Relaxed surfaces of TaSbSr2Ga2O10 (P-1)

Miller indices refer to the conventional cell with roughly a = 5.8 Å, b = 5.8 Å, c = 7.4 Å, alpha = 104.1°, beta = 104.1°, gamma = 106.4°. A slab's termination, or an adsorbate's site, needn't be the most stable one. Unless it was free, the lattice is the bulk crystal's, which may come from another functional.

A (100) slab (4 Ga, 20 O, 2 Sb, 4 Sr and 2 Ta atoms), relaxed in r2SCAN with the first 13 atoms held:
32
Lattice="5.8428 0 0 -2.0066 7.1548 0 0 0 25.5723" pbc="T T F"
O 0.868 5.643 10.832
Ga -0.632 6.694 10.955
Sr 0.274 2.951 11.091
O 3.803 1.764 11.231
O 0.931 0.344 12.579
Sr 2.453 6.312 12.718
Ga 3.359 2.569 12.854
O 1.859 3.62 12.978
O -0.947 3.512 13.205
O 3.247 1.141 14.028
O 0.483 5.709 14.096
Sb 1.543 0.213 14.482
Ta 0.539 3.79 14.482
O 3.055 5.273 7.637
O 0.228 5.37 8.046
Ga 4.477 4.788 8.62
O 3.871 0.373 8.781
O 4.655 2.998 8.942
Ta 1.79 5.613 8.961
Sb 3.093 1.981 9.46
O 2.032 3.607 9.518
O 1.435 1.077 9.916
O 3.841 5.645 10.264
O 0.546 1.873 14.854
O 3.669 6.415 14.859
O 1.953 4.075 15.822
O -0.814 3.997 16.07
Ga 3.492 5.069 16.137
Sr 4.489 1.105 16.208
O 2.194 0.145 16.323
Sr 0.663 5.386 17.523
O 2.96 6.043 17.59

A (10-2) slab (8 Ga, 40 O, 4 Sb, 8 Sr and 4 Ta atoms), relaxed in r2SCAN with the first 28 atoms held:
64
Lattice="5.8428 0 0 0.5393 10.9829 0 0 0 28.3197" pbc="T T F"
O 2.579 3.75 11.701
Ga 3.023 1.949 11.896
Sr 6.117 7.511 12.099
O 1.859 9.513 12.122
O 4.896 9.689 12.302
Ta 0 0 12.481
Sb 3.191 5.491 12.481
O 1.486 1.294 12.66
O 4.523 1.47 12.84
Sr 0.266 3.472 12.863
Ga 3.359 9.034 13.066
O 3.803 7.233 13.261
O 1.487 5.597 13.509
O 4.138 4.557 13.904
O 0.595 10.683 14.415
O 3.247 9.643 14.811
O 0.931 8.007 15.059
Ga 1.375 6.206 15.254
Sr 3.929 0.785 15.456
O 5.514 2.787 15.479
O 2.708 2.963 15.659
Ta 4.194 4.257 15.839
Sb 1.543 9.748 15.839
O 5.681 5.551 16.018
O 2.874 5.727 16.198
Sr 4.46 7.729 16.221
Ga 1.171 2.308 16.423
O 1.615 0.507 16.618
O 0.762 1.223 8.215
O 4.35 3.069 8.252
O 4.705 10.714 8.366
Sr 1.976 3.232 8.729
Ga 5.056 9.009 8.731
O 3.42 5.437 8.829
O 3.45 8.174 8.819
O 0.688 5.473 8.88
Sb 4.993 1.481 9.203
Ta 2.126 6.699 9.213
O 0.764 8.264 9.182
Sr 2.39 10.433 9.412
Ga 4.96 4.542 9.554
O 3.199 1.433 10.144
O 5.747 3.003 10.358
O 5.712 0.226 10.573
O 2.225 6.577 11.05
O 4.794 5.463 11.314
O 5.782 9.777 17.005
O 2.509 8.662 17.269
O 4.325 4.031 17.747
O 4.29 1.254 17.962
O 0.995 2.824 18.176
Ga 5.616 10.698 18.765
Sr 2.343 4.807 18.907
Sb 5.044 2.776 19.117
O 3.97 6.976 19.137
Ta 2.608 8.541 19.106
O 4.046 9.767 19.44
O 1.284 7.066 19.501
O 1.314 9.803 19.49
Sr 2.219 1.025 19.591
Ga 5.52 6.231 19.588
O 5.871 4.526 19.954
O 5.687 1.188 20.067
O 3.432 3.034 20.105
